Relaxed structures from a DFT study of these cases:
- MoCl5 adsorbed on a full inhibitor layer of pinacolborane (bound by HBpin + H* → BC6H12O2* + H2; 2.8 per nm²) on amorphous SiO2 with 4.1 OH per nm²
- the reaction O-[C6H12BO2]* + MoCl5 → O-MoCl4* + [C6H12BO2]Cl at a full inhibitor layer of pinacolborane (bound by HBpin + H* → BC6H12O2* + H2; 2.8 per nm²) on amorphous SiO2 with 4.1 OH per nm²
- the reaction O-H* + MoCl5 → O-MoCl4* + HCl at a full inhibitor layer of pinacolborane (bound by HBpin + H* → BC6H12O2* + H2; 2.8 per nm²) on amorphous SiO2 with 4.1 OH per nm²
- MoCl5 adsorbed on a full inhibitor layer of pinacolborane (bound by HBpin + H* → BC6H12O2* + H2; 2.8 per nm²), less one molecule per cell, on amorphous SiO2 with 4.1 OH per nm²
- the reaction O-H* + MoCl5 → O-MoCl4* + HCl at a full inhibitor layer of pinacolborane (bound by HBpin + H* → BC6H12O2* + H2; 2.8 per nm²), less one molecule per cell, on amorphous SiO2 with 4.1 OH per nm²
- the reaction O-[C6H12BO2]* + MoCl5 → O-MoCl4* + [C6H12BO2]Cl at a full inhibitor layer of pinacolborane (bound by HBpin + H* → BC6H12O2* + H2; 2.8 per nm²), less one molecule per cell, on amorphous SiO2 with 4.1 OH per nm²

They can include metastable forms and reference structures, such as a clean host or a free molecule. Learned potentials proposed many of the starting structures, and made any amorphous part.

A slab (B2C12Cl4H33MoO64Si29, net moment 1 μB), relaxed in r2SCAN+rVV10 with the first 34 atoms held:
145
Lattice="12.0481 0 0 -0.1842 12.0409 0 0 0 27.5" pbc="T T F"
H 6.495 8.504 6
H 1.397 2.37 6.221
H 5.891 4.253 6.189
H 11.44 11.547 6.235
O 0.269 11.591 6.618
O 0.771 2.226 6.933
O 8.161 3.645 7.092
H 10.633 4.226 7.212
Si 6.606 3.958 7.436
Si 6.571 8.685 7.449
Si 0.771 0.764 7.654
O 7.192 10.182 7.743
H 2.94 4.14 7.884
Si 9.444 3.98 8.027
O 5.941 2.668 8.148
O 7.549 7.546 8.092
O 5.076 8.57 8.086
O 2.237 0.405 8.21
O 6.488 5.182 8.481
O 9.145 0.083 8.704
O 11.695 0.874 8.784
O 9.067 5.368 8.81
O 3.884 10.753 8.875
O 9.703 2.679 8.951
Si 7.654 6.183 8.968
Si 7.948 10.878 9
Si 3.326 0.06 9.347
Si 10.2 1.178 9.301
Si 4.285 9.267 9.312
O 8.806 9.659 9.647
O 2.968 8.441 9.835
O 6.863 11.426 10.101
O 5.329 9.28 10.562
O 2.308 11.819 10.685
Si 2.99 4.303 9.334
O 2.981 5.897 9.489
O 4.474 1.166 9.666
Si 5.358 2.527 9.67
O 4.359 3.747 9.983
O 1.773 3.617 10.162
O 7.289 6.476 10.507
Si 2.842 7.033 10.597
O 6.516 2.683 10.817
O 10.332 1.09 10.902
Si 9.216 9.48 11.206
O 1.413 6.807 11.345
O 10.717 9.986 11.424
O 11.727 3.253 11.606
O 4.129 7.044 11.598
Si 1.294 3.319 11.684
O 9.009 7.969 11.724
Si 7.117 11.473 11.717
O 9.051 3.163 11.819
Si 7.661 7.092 11.942
Si 4.972 8.411 11.923
O 7.9 0.881 12.019
Si 10.453 2.323 11.957
Si 7.596 2.456 12.01
Si 2.013 0.319 12.121
O 8.234 10.392 12.093
O 1.997 1.946 12.212
O 0.319 11.861 12.281
O 6.409 7.972 12.523
O 1.697 4.573 12.67
Si 11.495 10.586 12.701
Si 1.188 6.112 12.8
O 5.921 11.243 12.788
O 3.973 9.269 12.864
O 7.978 5.916 12.991
O 0.428 9.359 13.112
O 2.741 11.647 13.255
O 10.734 1.736 13.423
O 11.721 6.1 13.433
O 7.12 2.763 13.545
O 1.941 7.162 13.802
Si 3.357 10.315 13.941
O 10.495 11.136 13.854
Si 1.177 8.535 14.28
Si 5.955 11.23 14.444
Si 10.308 0.567 14.466
Si 8.404 5.921 14.549
O 8.718 0.803 14.671
O 9.612 7.013 14.74
Si 7.419 1.754 14.794
Si 11.178 6.736 14.83
O 6.203 0.722 14.949
O 2.274 9.538 14.882
O 9.054 4.523 15.008
O 4.515 10.726 14.957
O 7.101 10.282 15.054
O -0.01 8.035 15.27
O 7.14 6.355 15.413
H 8.528 3.943 15.584
H 6.796 9.517 15.574
O 11.076 0.711 15.872
H 3.532 7.208 15.948
O 11.48 5.683 16.106
O 7.539 2.619 16.179
B 6.282 6.764 16.362
H 10.56 1.15 16.57
O 6.065 8.098 16.641
H 2.963 5.738 16.751
C 3.306 6.761 16.917
H 3.69 9.315 17.001
O 5.529 5.907 17.109
B 7.818 2.001 17.384
H 2.499 7.328 17.384
H 7.67 11.171 17.548
H 9.426 11.03 17.56
O 9.066 1.509 17.679
Mo 11.017 5.553 17.832
C 4.544 6.727 17.801
H 4.936 10.23 17.837
C 5.267 8.112 17.878
C 4.348 9.311 17.865
Cl 10.201 7.717 18.02
Cl 11.721 3.381 18.106
C 8.555 11.24 18.183
O 6.884 1.756 18.338
Cl 8.899 4.894 18.35
C 8.889 0.58 18.801
H 3.741 9.323 18.773
H 6.881 9.073 18.892
H 3.726 5.148 18.992
H 6.917 7.315 19.042
C 6.261 8.188 19.026
H 8.502 10.473 18.956
H 10.981 0.266 19.133
C 4.243 6.096 19.143
H 6.167 11.387 19.251
Cl 0.524 6.138 19.376
C 7.571 1.121 19.462
C 10.114 0.632 19.687
H 5.156 5.905 19.704
H 3.593 6.746 19.732
C 6.667 0.044 20.022
H 10.326 1.641 20.031
H 5.749 8.263 19.986
H 8.499 2.962 20.14
H 5.777 0.503 20.454
C 7.817 2.197 20.507
H 9.786 12.026 20.554
H 6.866 2.67 20.751
H 6.997 11.528 20.808
H 8.234 1.765 21.418
